Relaxed crystal structures

TaNb6Al (Cmmm), relaxed in r2SCAN:
{"group": "Cmmm", "cell": {"a": 9.278, "b": 6.606, "c": 4.626}, "sites": [["Al", "2a", 0, 0, 0], ["Ta", "2b", 0.5, 0, 0], ["Nb", "4e", 0.25, 0.25, 0], ["Nb", "4h", 0.2427, 0, 0.5], ["Nb", "4j", 0, 0.2613, 0.5]]}
